Relaxed point defects in HfMgNa2Te4 (P2/m)

Each is one defect in a periodic cell, named by the atoms that it adds and removes. Nearby atoms may have rearranged, and its site needn't be the most stable one. Unless it was free, the lattice is the bulk crystal's, which may come from another functional.

One Te vacancy (Hf6Mg6Na12Te23, charge +2), loosely relaxed in r2SCAN:
47
Lattice="7.3706 -8.4308 0.0065 2.4363 8.4308 -7.4414 4.9343 8.4308 7.448" pbc="T T T"
Te 7.378 4.354 -5.825
Te 3.617 6.324 -5.796
Na 8.479 -2.074 -3.783
Na 4.927 8.416 -3.765
Na 8.489 2.19 -3.745
Na 4.903 4.168 -3.704
Na 8.699 6.163 -3.579
Te 9.961 0.007 -1.776
Te 2.325 4.371 -1.685
Te 6.202 10.528 -1.651
Te 9.806 4.128 -1.571
Te 6.203 6.281 -1.65
Te 9.785 8.392 -1.611
Te 6.221 14.768 -1.629
Te 6.154 -1.997 -1.513
Te 2.477 0.034 -1.461
Te 6.164 2.014 -1.539
Hf 7.789 0.011 -0.284
Mg 3.518 -2.309 -0.179
Mg 3.513 2.366 -0.175
Hf 7.379 -4.215 0.03
Hf 7.425 4.229 -0.006
Mg 11.048 6.317 0.021
Hf 7.385 8.43 -0.004
Hf 14.673 8.431 0.039
Mg 11.048 10.567 0.009
Hf 7.363 12.635 0.026
Mg 11.116 2.089 0.09
Mg 3.738 6.25 0.103
Te 8.486 -2.011 1.637
Te 8.482 2.013 1.639
Te 4.952 4.071 1.633
Te 12.34 4.216 1.625
Te 4.973 8.389 1.634
Te 12.313 8.476 1.64
Te 8.534 -6.28 1.675
Te 8.527 6.292 1.675
Te 8.546 10.539 1.654
Na 9.857 4.216 3.734
Na 2.49 4.26 3.723
Na 6.157 6.313 3.742
Na 9.818 8.42 3.73
Na 6.177 10.514 3.74
Na 9.858 0.022 3.751
Na 6.196 2.107 3.778
Te 11.155 2.142 5.824
Te 7.287 4.131 5.764

One Hf vacancy (Hf5Mg6Na12Te24, charge -4), relaxed in r2SCAN:
47
Lattice="7.3706 -8.4308 0.0065 2.4363 8.4308 -7.4414 4.9343 8.4308 7.448" pbc="T T T"
Te 7.41 4.292 -5.831
Te 3.67 6.162 -5.742
Na 8.594 -2.036 -3.813
Na 8.589 2.062 -3.821
Na 4.894 4.129 -3.765
Na 4.821 8.41 -3.848
Na 8.597 6.316 -3.73
Te 2.605 -0.005 -1.749
Te 2.42 4.272 -1.652
Te 6.182 6.297 -1.662
Te 6.14 14.614 -1.715
Te 6.26 -2.068 -1.602
Te 9.79 0.034 -1.612
Te 6.247 2.126 -1.635
Te 9.772 4.232 -1.59
Te 9.758 8.396 -1.636
Te 6.178 10.471 -1.649
Mg 3.579 -2.047 -0.055
Mg 3.562 2.057 -0.064
Hf 7.384 -4.362 0.012
Hf 7.359 -0.024 0.015
Mg 11.073 2.108 0.007
Hf 7.375 4.214 0.002
Mg 3.677 6.322 -0.002
Hf 7.39 8.454 -0.011
Hf 7.365 12.79 -0.01
Mg 11.186 6.375 0.069
Mg 11.174 10.477 0.054
Te 4.993 0.034 1.64
Te 4.977 4.197 1.594
Te 8.5 6.304 1.64
Te 4.96 8.397 1.612
Te 8.488 10.502 1.607
Te 8.606 -6.19 1.718
Te 8.57 -2.042 1.653
Te 8.568 2.13 1.667
Te 12.33 4.16 1.653
Te 12.144 8.438 1.753
Na 6.149 2.11 3.736
Na 2.466 4.211 3.717
Na 9.837 8.435 3.723
Na 9.857 4.302 3.766
Na 6.156 6.372 3.828
Na 6.154 10.466 3.814
Na 9.931 0.013 3.854
Te 11.082 2.266 5.74
Te 7.34 4.139 5.831

One interstitial Te atom (Hf6Mg6Na12Te25, charge -2), relaxed in r2SCAN:
49
Lattice="7.3706 -8.4308 0.0065 2.4363 8.4308 -7.4414 4.9343 8.4308 7.448" pbc="T T T"
Te 7.235 4.226 -5.902
Te 3.573 6.299 -5.856
Te 10.559 4.691 -4.18
Na 8.37 6.588 -3.868
Na 8.605 2.221 -3.78
Na 4.79 4.302 -3.764
Na 8.552 -2.094 -3.725
Na 4.848 8.427 -3.727
Te 9.752 0.096 -1.796
Te 6.103 2.243 -1.814
Te 6.233 6.33 -1.686
Te 6.156 -2.205 -1.636
Te 2.316 4.249 -1.57
Te 13.487 6.213 -1.6
Te 9.767 8.363 -1.59
Te 6.18 10.364 -1.499
Te 9.833 4.122 -1.187
Hf 7.187 0.083 -0.263
Mg 3.748 6.373 -0.187
Mg 3.599 -2.118 -0.097
Mg 3.604 2.134 -0.116
Hf 7.341 4.129 -0.013
Mg 11.024 10.515 -0.037
Mg 11.012 1.934 0.145
Mg 11.06 6.347 0.131
Hf 7.426 8.28 0.103
Hf 7.337 12.566 0.065
Hf 7.493 -4.061 0.431
Te 8.73 -1.533 1.333
Te 4.836 0.061 1.48
Te 1.174 1.837 1.524
Te 4.939 4.234 1.533
Te 12.309 8.434 1.633
Te 8.423 2.043 1.661
Te 12.344 4.166 1.719
Te 4.983 8.366 1.673
Te 8.56 10.496 1.689
Te 8.533 6.282 1.755
Na 6.154 1.964 3.716
Na 9.777 4.127 3.729
Na 6.111 6.294 3.725
Na 9.841 -0.039 3.841
Na 9.848 8.367 3.753
Na 6.134 10.549 3.755
Na 3.385 3.922 3.915
Te 7.288 8.383 5.694
Te 11.109 2.164 5.823
Te 7.223 4.151 5.759
Hf 12.211 0.007 7.292

One interstitial Mg atom (Hf6Mg7Na12Te24, charge +2), relaxed in r2SCAN:
49
Lattice="7.3706 -8.4308 0.0065 2.4363 8.4308 -7.4414 4.9343 8.4308 7.448" pbc="T T T"
Te 7.359 4.247 -5.844
Te 3.594 6.336 -5.775
Mg 9.643 4.224 -4.435
Na 8.55 -2.168 -3.762
Na 4.91 4.221 -3.731
Na 4.842 8.442 -3.685
Na 8.449 1.555 -3.601
Na 8.373 6.848 -3.62
Te 6.17 -2.068 -1.672
Te 6.182 2.114 -1.663
Te 9.803 4.169 -1.727
Te 6.256 14.757 -1.667
Te 2.374 0.071 -1.574
Te 2.424 4.236 -1.632
Te 6.173 6.314 -1.624
Te 9.821 8.448 -1.574
Te 6.259 10.489 -1.649
Te 9.788 -0.101 -1.508
Hf 7.375 -4.2 -0.265
Mg 11.114 6.309 -0.083
Mg 3.634 -2.028 -0.017
Hf 7.32 0.076 0.007
Mg 11.138 2.025 -0.023
Mg 3.684 2.141 -0.012
Hf 7.339 4.232 0.009
Hf 7.384 8.41 0.04
Hf 14.708 8.371 0.017
Mg 11.023 10.532 0.023
Hf 7.391 12.612 0.029
Mg 3.729 6.312 0.084
Te 12.308 4.195 1.549
Te 4.931 0.081 1.588
Te 8.587 2.123 1.591
Te 5.015 4.205 1.603
Te 8.607 6.267 1.594
Te 12.307 8.394 1.581
Te 8.512 -6.267 1.674
Te 8.498 -2.134 1.688
Te 5.008 8.399 1.667
Te 8.536 10.531 1.69
Na 9.843 -0.006 3.717
Na 6.269 2.137 3.747
Na 9.841 4.203 3.721
Na 6.26 6.352 3.743
Na 9.764 8.411 3.716
Na 6.111 10.559 3.709
Na 2.934 4.183 3.784
Te 11.102 2.096 5.796
Te 7.369 4.236 5.868

One interstitial Hf atom (Hf7Mg6Na12Te24, charge +4), loosely relaxed in r2SCAN:
49
Lattice="7.3706 -8.4308 0.0065 2.4363 8.4308 -7.4414 4.9343 8.4308 7.448" pbc="T T T"
Hf 9.826 0.036 -7.395
Te 7.41 4.26 -5.781
Te 3.629 6.343 -5.749
Na 8.516 2.153 -3.81
Na 8.54 6.41 -3.844
Na 4.869 8.528 -3.788
Na 8.578 -2.133 -3.737
Na 4.926 0.008 -3.679
Na 4.883 4.211 -3.741
Te 6.188 -2.128 -1.682
Te 9.695 0.179 -1.736
Te 6.139 2.099 -1.679
Te 2.37 4.14 -1.667
Te 9.79 4.35 -1.733
Te 6.189 10.608 -1.701
Te 6.255 14.751 -1.667
Te 2.401 -0.047 -1.614
Te 6.17 6.347 -1.594
Te 9.857 8.348 -1.629
Mg 3.16 6.414 -0.382
Hf 7.609 3.858 -0.154
Hf 7.611 8.811 -0.166
Mg 3.563 2.006 -0.099
Mg 10.995 2.26 -0.146
Hf 7.299 -4.256 -0.005
Mg 3.692 -2.118 0.022
Hf 7.308 -0.11 -0.03
Mg 11.288 6.292 0.024
Hf 7.419 12.773 0.045
Mg 11.138 10.511 0.154
Hf 6.006 6.332 1.065
Te 8.541 -2.092 1.629
Te 4.966 0.059 1.595
Te 12.341 4.156 1.603
Te 4.864 8.644 1.636
Te 8.544 -6.282 1.652
Te 8.607 2.038 1.656
Te 4.979 3.989 1.727
Te 8.616 6.314 1.663
Te 12.34 8.396 1.658
Te 8.547 10.565 1.735
Na 9.794 -4.163 3.716
Na 9.838 -0.052 3.788
Na 6.26 2.007 3.813
Na 9.903 4.123 3.782
Na 6.167 10.527 3.816
Na 6.385 6.125 4.203
Te 11.111 2.067 5.828
Te 7.41 4.062 5.957

Te in place of one Na atom (Hf6Mg6Na11Te25, charge +1), loosely relaxed in r2SCAN:
48
Lattice="7.3706 -8.4308 0.0065 2.4363 8.4308 -7.4414 4.9343 8.4308 7.448" pbc="T T T"
Te 7.605 0.1 -5.759
Te 7.617 4.142 -5.755
Te 3.649 6.32 -5.816
Na 5.062 0.016 -3.759
Na 5.066 4.189 -3.766
Na 8.547 -2.166 -3.747
Te 8.578 2.086 -3.731
Na 12.135 4.214 -3.677
Na 8.643 6.379 -3.687
Na 4.751 8.462 -3.671
Te 2.489 -0.001 -1.764
Te 9.563 0.079 -1.689
Te 9.587 4.121 -1.672
Te 2.504 4.283 -1.724
Te 6.209 10.541 -1.67
Te 6.144 -2.133 -1.581
Te 6.171 6.331 -1.622
Te 13.556 6.347 -1.604
Te 9.831 8.422 -1.526
Te 6.024 2.108 -1.43
Hf 7.548 -4.227 -0.133
Hf 0.207 0.027 -0.143
Mg 3.632 -2.059 -0.041
Mg 3.689 2.112 0.005
Mg 11.008 2.108 -0.049
Mg 3.75 6.27 0.047
Mg 11.034 6.294 -0.014
Hf 7.339 8.44 0.009
Hf 7.409 12.642 0.003
Hf 7.204 0.018 0.141
Hf 7.186 4.193 0.143
Mg 11.109 10.546 0.062
Te 1.354 2.117 1.44
Te 8.603 -2.076 1.587
Te 12.287 4.233 1.55
Te 8.557 6.312 1.632
Te 4.927 8.455 1.573
Te 4.876 -0.064 1.727
Te 8.521 2.106 1.682
Te 8.54 10.542 1.683
Te 4.895 4.221 1.765
Na 9.844 0.001 3.727
Na 9.836 4.216 3.733
Na 6.148 6.33 3.726
Na 6.128 10.578 3.68
Na 6.185 2.07 3.769
Te 11.164 2.112 5.776
Te 7.381 4.197 5.872

Te in place of one Na atom (Hf6Mg6Na11Te25, charge +3), relaxed in r2SCAN:
48
Lattice="7.3706 -8.4308 0.0065 2.4363 8.4308 -7.4414 4.9343 8.4308 7.448" pbc="T T T"
Te 3.591 6.327 -5.753
Te 7.421 0.086 -5.659
Te 7.459 4.203 -5.648
Na 5 8.428 -3.756
Na 8.523 -2.253 -3.707
Te 8.574 2.106 -3.711
Na 4.818 4.222 -3.687
Na 8.665 6.472 -3.731
Te 9.727 0.017 -1.785
Te 9.766 4.136 -1.769
Te 6.344 2.091 -1.743
Te 6.229 6.326 -1.689
Te 6.255 10.556 -1.7
Te 6.133 -2.131 -1.587
Te 2.345 0.107 -1.585
Te 13.549 6.34 -1.585
Te 2.413 4.19 -1.538
Te 9.847 8.425 -1.519
Hf 7.328 -4.192 -0.055
Mg 3.553 -1.991 -0.047
Mg 3.639 2.107 0.029
Mg 11.102 2.072 -0.048
Hf 7.398 4.273 0.016
Mg 3.83 6.205 0.047
Mg 11.053 6.316 0.004
Hf 7.342 8.468 -0.036
Hf 7.408 12.62 0.047
Hf 7.366 16.816 -0.007
Hf 7.432 -0.028 0.069
Mg 11.017 10.58 0.068
Te 4.964 0.032 1.526
Te 12.273 4.226 1.539
Te 8.62 -2.083 1.595
Te 8.605 2.104 1.589
Te 5.032 4.099 1.571
Te 8.569 6.315 1.61
Te 4.947 8.395 1.561
Te 8.42 -6.306 1.741
Te 8.492 10.53 1.707
Na 9.856 0.025 3.731
Na 6.274 2.068 3.746
Na 9.833 4.195 3.725
Na 2.571 4.262 3.674
Na 6.148 6.32 3.72
Na 6.039 10.579 3.701
Na 9.741 8.389 3.774
Te 11.081 2.114 5.868
Te 7.363 4.254 5.887

Te in place of one Na atom (Hf6Mg6Na11Te25, charge -1), relaxed in r2SCAN:
48
Lattice="7.3706 -8.4308 0.0065 2.4363 8.4308 -7.4414 4.9343 8.4308 7.448" pbc="T T T"
Te 7.405 4.224 -5.868
Te 3.655 6.332 -5.83
Te 10.791 2.072 -5.658
Na 5.018 4.243 -3.756
Na 8.616 6.306 -3.768
Na 5.002 8.435 -3.777
Na 8.656 -2.1 -3.732
Te 7.177 1.323 -3.199
Te 6.23 -2.183 -1.722
Te 6.248 10.57 -1.695
Te 6.22 14.722 -1.712
Te 10.043 -0.16 -1.551
Te 2.403 -0.026 -1.623
Te 9.745 4.149 -1.649
Te 2.407 4.189 -1.566
Te 6.295 6.381 -1.585
Te 9.822 8.43 -1.618
Te 5.855 2.584 -1.114
Hf 7.391 0.17 -0.498
Mg 11.06 6.194 -0.112
Mg 3.755 -2.128 -0.008
Mg 11.121 2.079 -0.007
Hf 7.399 8.511 -0.029
Mg 11.123 10.54 -0.023
Hf 7.447 12.683 -0.042
Hf 7.41 -4.147 0.075
Mg 3.756 6.274 0.106
Mg 3.367 2.012 0.247
Hf 7.616 4.391 0.203
Te 12.349 8.264 1.43
Te 5.049 -0.012 1.509
Te 8.524 -2.006 1.574
Te 8.616 2.066 1.582
Te 12.396 4.198 1.573
Te 8.61 10.603 1.632
Te 5.015 4.232 1.715
Te 8.64 6.463 1.748
Te 5.079 8.467 1.674
Na 9.762 -4.173 3.661
Na 9.88 0.005 3.697
Na 6.224 2.034 3.671
Na 9.913 4.167 3.666
Na 6.167 6.313 3.744
Na 6.213 10.59 3.729
Na 9.552 8.394 3.804
Te 11.177 2.124 5.772
Te 7.389 4.205 5.77
Hf 4.942 8.468 7.403

Te in place of one Na atom (Hf6Mg6Na11Te25, charge +2, atomic moments summing to 0.6 μB), loosely relaxed in r2SCAN:
48
Lattice="7.3706 -8.4308 0.0065 2.4363 8.4308 -7.4414 4.9343 8.4308 7.448" pbc="T T T"
Te 3.62 6.324 -5.79
Te 7.514 0.096 -5.709
Te 7.534 4.172 -5.695
Na 8.54 -2.21 -3.731
Te 8.58 2.085 -3.734
Na 4.933 4.229 -3.733
Na 8.651 6.425 -3.702
Na 4.881 8.426 -3.696
Te 9.648 0.045 -1.741
Te 2.422 0.055 -1.683
Te 9.678 4.124 -1.72
Te 6.235 10.546 -1.679
Te 6.138 -2.141 -1.584
Te 6.134 2.103 -1.57
Te 2.468 4.24 -1.633
Te 6.201 6.332 -1.648
Te 13.554 6.357 -1.582
Te 9.838 8.425 -1.519
Hf 7.452 -4.214 -0.087
Mg 3.591 -2.025 -0.053
Hf 0.122 0.003 -0.071
Mg 3.689 2.109 0.003
Mg 11.051 2.091 -0.047
Mg 11.029 6.285 -0.02
Hf 7.343 8.451 -0.008
Hf 7.405 12.634 0.023
Hf 7.299 0.005 0.096
Hf 7.278 4.221 0.067
Mg 3.792 6.237 0.059
Mg 11.066 10.568 0.06
Te 12.281 4.228 1.548
Te 8.613 -2.067 1.59
Te 4.91 -0.023 1.636
Te 1.246 2.121 1.575
Te 8.558 2.11 1.635
Te 8.552 6.301 1.612
Te 4.938 8.433 1.568
Te 4.965 4.16 1.678
Te 8.515 10.54 1.691
Na 9.837 -4.175 3.738
Na 9.848 0.018 3.735
Na 9.834 4.205 3.726
Na 6.144 6.327 3.723
Na 9.854 8.394 3.716
Na 6.092 10.586 3.694
Na 6.22 2.063 3.757
Te 11.129 2.11 5.824
Te 7.368 4.223 5.876

Te in place of one Mg atom (Hf6Mg5Na12Te25, charge +2), loosely relaxed in r2SCAN:
48
Lattice="7.3706 -8.4308 0.0065 2.4363 8.4308 -7.4414 4.9343 8.4308 7.448" pbc="T T T"
Te 7.421 4.212 -5.766
Te 3.603 6.324 -5.797
Na 8.544 -2.084 -3.803
Na 4.907 0.02 -3.734
Na 8.595 2.105 -3.71
Na 4.9 4.235 -3.725
Na 4.909 8.414 -3.707
Na 4.901 12.632 -3.708
Na 8.643 6.302 -3.627
Te 6.21 -2.086 -1.666
Te 9.757 0 -1.657
Te 6.202 14.734 -1.669
Te 2.376 -0.033 -1.619
Te 6.224 2.119 -1.576
Te 9.775 4.169 -1.627
Te 2.394 4.293 -1.601
Te 6.212 6.327 -1.64
Te 9.795 8.424 -1.58
Te 6.196 10.533 -1.648
Hf 7.244 -4.184 -0.038
Mg 3.67 -2.171 -0.019
Te 3.686 2.111 0
Mg 11.074 2.079 0.041
Hf 7.487 4.293 0.013
Mg 11.058 6.323 0.009
Mg 3.707 6.387 0.023
Hf 14.628 8.361 0.002
Hf 7.366 8.46 -0.022
Mg 11.043 10.568 -0.026
Hf 7.381 12.626 0.036
Hf 7.503 -0.023 0.052
Te 8.526 -6.333 1.587
Te 4.981 -0.075 1.602
Te 12.324 4.222 1.597
Te 5.003 4.25 1.623
Te 4.979 8.422 1.642
Te 12.339 8.482 1.649
Te 8.535 -2.12 1.675
Te 8.558 2.112 1.68
Te 8.543 6.342 1.679
Te 8.551 10.554 1.658
Na 9.833 0.004 3.733
Na 9.843 4.216 3.729
Na 6.155 6.32 3.726
Na 6.132 10.571 3.691
Na 6.179 2.077 3.76
Te 11.121 2.11 5.775
Te 7.33 4.225 5.812

Na in place of one Te atom (Hf6Mg6Na13Te23, charge +3), loosely relaxed in r2SCAN:
48
Lattice="7.3706 -8.4308 0.0065 2.4363 8.4308 -7.4414 4.9343 8.4308 7.448" pbc="T T T"
Hf 9.688 0.016 -7.344
Te 7.359 4.448 -5.794
Te 3.578 6.325 -5.753
Na 8.418 -2.03 -3.812
Na 4.959 8.406 -3.772
Na 8.486 2.217 -3.738
Na 4.888 4.174 -3.689
Na 8.769 6.108 -3.502
Te 10.099 0.016 -1.855
Te 2.261 4.476 -1.755
Te 6.212 6.267 -1.622
Te 9.785 8.368 -1.579
Te 6.207 10.501 -1.62
Te 6.236 14.789 -1.598
Te 6.138 -1.944 -1.466
Te 6.205 2.005 -1.537
Te 9.844 4.1 -1.529
Te 2.531 0.061 -1.316
Hf 7.928 0.007 -0.351
Mg 3.39 -2.43 -0.185
Mg 3.354 2.564 -0.233
Hf 7.354 -4.194 0.048
Hf 7.464 4.222 -0.009
Hf 7.393 8.416 0.03
Mg 11.03 10.571 0.016
Mg 11.149 2.057 0.128
Mg 3.773 6.223 0.125
Mg 11.042 6.308 0.058
Hf 7.319 12.63 0.068
Na 4.983 0.154 0.825
Te 8.508 -1.993 1.637
Te 8.457 1.968 1.65
Te 4.955 3.945 1.635
Te 8.502 -6.238 1.713
Te 12.314 4.202 1.666
Te 8.52 6.272 1.712
Te 4.986 8.357 1.662
Te 12.278 8.509 1.681
Te 8.546 10.536 1.671
Na 9.842 4.197 3.74
Na 6.138 6.284 3.749
Na 9.877 0.016 3.783
Na 2.529 4.266 3.753
Na 9.769 8.436 3.751
Na 6.177 10.502 3.767
Na 6.226 2.069 3.861
Te 7.254 4.087 5.737
Te 11.146 2.15 5.845

Na in place of one Hf atom (Hf5Mg6Na13Te24, charge -3), relaxed in r2SCAN:
48
Lattice="7.3706 -8.4308 0.0065 2.4363 8.4308 -7.4414 4.9343 8.4308 7.448" pbc="T T T"
Na 2.439 8.427 -7.437
Te 7.416 4.267 -5.826
Te 3.693 6.132 -5.709
Na 8.592 -2.052 -3.79
Na 8.589 2.064 -3.803
Na 4.85 8.411 -3.8
Na 4.915 4.12 -3.719
Na 8.593 6.311 -3.726
Na 4.904 12.643 -3.717
Te 2.604 -0.007 -1.724
Te 6.184 6.301 -1.655
Te 6.118 14.589 -1.726
Te 6.253 -2.067 -1.604
Te 9.786 0.024 -1.608
Te 6.242 2.12 -1.631
Te 9.762 4.222 -1.592
Te 2.416 4.252 -1.636
Te 9.755 8.404 -1.635
Te 6.183 10.479 -1.643
Hf 7.383 -4.312 0.012
Mg 3.624 -2.067 -0.032
Hf 7.365 -0.02 0.021
Mg 3.613 2.073 -0.04
Mg 11.065 2.107 0.012
Hf 7.372 4.214 0.005
Mg 3.681 6.321 0.001
Hf 7.383 8.449 -0.01
Mg 11.128 10.497 0.039
Hf 7.365 12.741 -0.001
Mg 11.128 6.349 0.052
Te 4.992 0.023 1.647
Te 4.984 4.203 1.603
Te 12.333 4.174 1.649
Te 8.502 6.306 1.643
Te 4.96 8.405 1.616
Te 8.495 10.497 1.614
Te 8.627 -6.161 1.737
Te 8.562 -2.052 1.655
Te 8.562 2.128 1.668
Te 12.137 8.434 1.735
Na 6.154 2.115 3.74
Na 9.836 4.309 3.729
Na 9.836 8.43 3.728
Na 9.898 0.013 3.811
Na 6.148 6.362 3.808
Na 6.159 10.482 3.795
Te 11.059 2.294 5.717
Te 7.33 4.164 5.834

Mg in place of one Te atom (Hf6Mg7Na12Te23, charge +2), loosely relaxed in r2SCAN:
48
Lattice="7.3706 -8.4308 0.0065 2.4363 8.4308 -7.4414 4.9343 8.4308 7.448" pbc="T T T"
Hf 9.703 0.009 -7.344
Te 7.359 4.343 -5.825
Te 3.572 6.291 -5.753
Na 8.442 -2.054 -3.758
Na 5.069 8.415 -3.834
Na 4.858 0.015 -3.675
Na 8.483 2.203 -3.678
Na 4.897 4.182 -3.679
Na 8.664 6.288 -3.663
Te 9.994 0.015 -1.795
Te 2.304 4.384 -1.725
Te 9.795 4.181 -1.592
Te 6.226 6.278 -1.627
Te 9.783 8.389 -1.571
Te 6.201 10.505 -1.625
Te 6.247 14.794 -1.605
Te 6.137 -1.98 -1.473
Te 6.178 2.025 -1.472
Te 2.559 0.041 -1.285
Hf 7.832 0.018 -0.189
Mg 3.381 -2.49 -0.148
Mg 3.409 2.527 -0.065
Hf 7.369 -4.193 0.035
Hf 7.46 4.224 0.01
Hf 7.374 8.419 0.018
Mg 11.039 10.552 -0.007
Mg 11.116 2.099 0.057
Mg 3.773 6.281 0.065
Mg 11.038 6.33 0.051
Hf 7.326 12.618 0.052
Mg 4.953 -0.018 0.874
Te 8.573 -2.06 1.648
Te 12.31 4.218 1.641
Te 4.989 8.407 1.648
Te 8.485 -6.237 1.729
Te 8.566 2.061 1.658
Te 4.976 4.115 1.655
Te 8.532 6.312 1.703
Te 12.301 8.495 1.699
Te 8.557 10.537 1.665
Na 6.131 1.937 3.671
Na 6.151 6.315 3.742
Na 6.189 10.517 3.741
Na 9.857 0.001 3.776
Na 2.526 4.248 3.773
Na 9.839 4.221 3.765
Te 7.229 4.059 5.693
Te 11.179 2.126 5.821

Mg in place of one Te atom (Hf6Mg7Na12Te23, charge +4), loosely relaxed in r2SCAN:
48
Lattice="7.3706 -8.4308 0.0065 2.4363 8.4308 -7.4414 4.9343 8.4308 7.448" pbc="T T T"
Hf 9.577 0.011 -7.245
Te 7.335 4.412 -5.754
Te 3.523 6.339 -5.698
Te 10.861 2.174 -5.625
Na 8.415 -2.006 -3.782
Na 5.096 8.383 -3.808
Na 8.516 2.202 -3.731
Na 4.843 4.205 -3.63
Na 8.767 6.152 -3.526
Te 10.176 -0.002 -1.843
Te 2.2 4.475 -1.732
Te 6.393 2.019 -1.574
Te 9.854 4.104 -1.557
Te 6.241 6.255 -1.596
Te 9.791 8.37 -1.557
Te 6.221 10.505 -1.612
Te 6.266 14.817 -1.582
Te 6.196 -1.935 -1.405
Te 2.469 0.084 -1.289
Hf 8.077 -0.004 -0.231
Mg 4.917 0.209 -0.25
Mg 3.269 -2.503 -0.033
Mg 3.109 2.649 -0.034
Hf 7.537 4.269 0.032
Mg 11.037 6.291 0.021
Mg 11.004 10.572 -0.012
Hf 7.316 -4.217 0.145
Mg 11.187 2.071 0.13
Mg 3.819 6.213 0.115
Hf 7.391 8.432 0.05
Hf 7.302 12.619 0.072
Te 4.989 3.868 1.596
Te 8.592 -2.048 1.688
Te 8.547 2.008 1.682
Te 12.301 4.233 1.663
Te 8.542 6.285 1.743
Te 5.012 8.352 1.689
Te 12.216 8.506 1.728
Te 8.544 10.559 1.689
Na 6.079 6.164 3.665
Na 9.74 8.457 3.701
Na 6.125 10.573 3.718
Na 9.875 0.024 3.816
Na 6.226 1.99 3.822
Na 9.834 4.164 3.757
Na 2.577 4.273 3.779
Te 7.246 4.102 5.726
Te 11.159 2.149 5.889

Mg in place of one Te atom (Hf6Mg7Na12Te23, charge +3, atomic moments summing to 0.3 μB), loosely relaxed in r2SCAN:
48
Lattice="7.3706 -8.4308 0.0065 2.4363 8.4308 -7.4414 4.9343 8.4308 7.448" pbc="T T T"
Hf 9.652 -0.001 -7.289
Te 7.347 4.36 -5.802
Te 3.551 6.293 -5.731
Na 8.424 -2.032 -3.77
Na 5.071 8.393 -3.846
Na 4.849 0.024 -3.683
Na 8.482 2.197 -3.679
Na 4.884 4.188 -3.67
Na 8.7 6.218 -3.606
Na 4.968 12.695 -3.647
Te 10.066 0.014 -1.817
Te 2.263 4.43 -1.724
Te 9.803 4.144 -1.572
Te 6.231 6.266 -1.616
Te 9.785 8.378 -1.576
Te 6.201 10.502 -1.633
Te 6.264 14.81 -1.594
Te 6.219 1.997 -1.457
Te 6.161 -1.947 -1.441
Te 2.554 0.054 -1.257
Hf 7.968 0.011 -0.208
Mg 3.309 -2.543 -0.108
Mg 3.318 2.612 -0.057
Hf 7.489 4.259 0.041
Mg 11.033 6.318 0.034
Hf 7.374 8.435 0.022
Mg 11.027 10.556 -0.021
Hf 7.355 -4.211 0.083
Mg 11.144 2.087 0.088
Mg 3.792 6.271 0.099
Hf 7.313 12.608 0.055
Mg 4.929 0.042 0.32
Te 12.301 4.226 1.643
Te 8.578 -2.047 1.673
Te 8.564 2.038 1.675
Te 4.975 4.064 1.657
Te 8.542 6.313 1.725
Te 5.004 8.397 1.671
Te 12.266 8.504 1.713
Te 8.559 10.543 1.67
Te 8.472 -6.242 1.764
Na 6.148 1.946 3.691
Na 6.132 6.283 3.723
Na 6.177 10.553 3.722
Na 9.873 0.019 3.792
Na 9.84 4.19 3.774
Te 7.22 4.055 5.683
Te 11.193 2.125 5.851

Hf in place of one Te atom (Hf7Mg6Na12Te23, charge +4), loosely relaxed in r2SCAN:
48
Lattice="7.3706 -8.4308 0.0065 2.4363 8.4308 -7.4414 4.9343 8.4308 7.448" pbc="T T T"
Hf 9.689 0.008 -7.243
Te 7.397 4.792 -5.894
Te 3.489 6.253 -5.692
Na 5.053 8.373 -3.934
Na 8.587 -2.002 -3.822
Na 8.427 2.141 -3.648
Na 4.835 4.191 -3.623
Na 12.223 4.236 -3.562
Na 8.76 6.118 -3.434
Te 6.219 -2.334 -2.085
Te 10.184 -0.052 -1.95
Te 6.21 10.465 -1.671
Te 2.352 4.405 -1.604
Te 6.237 6.247 -1.598
Te 9.752 8.311 -1.572
Te 6.225 14.822 -1.582
Te 9.672 3.999 -1.468
Te 6.049 1.839 -1.27
Te 2.701 0.047 -1.147
Hf 8.258 0.553 -0.166
Hf 7.336 -4.224 -0.051
Mg 3.06 -2.503 -0.119
Mg 10.937 10.463 -0.097
Mg 11.268 2.094 0.041
Mg 3.82 6.339 0.011
Hf 7.232 12.603 0.029
Hf 5.652 -0.893 0.056
Mg 3.363 2.515 0.107
Mg 11.012 6.3 0.081
Hf 7.343 8.44 0.069
Hf 7.357 4.321 0.188
Te 8.127 -1.76 1.446
Te 12.284 4.217 1.657
Te 4.942 8.4 1.684
Te 12.244 8.547 1.709
Te 8.539 10.55 1.672
Te 8.378 -6.173 1.784
Te 4.899 4.157 1.771
Te 8.519 6.354 1.763
Te 8.595 2.251 1.929
Na 6.151 1.948 3.744
Na 9.743 8.481 3.743
Na 9.825 -0.016 3.783
Na 9.695 4.129 3.81
Na 6.146 6.358 3.813
Na 6.166 10.585 3.773
Te 7.172 4.012 5.695
Te 11.159 2.073 5.865
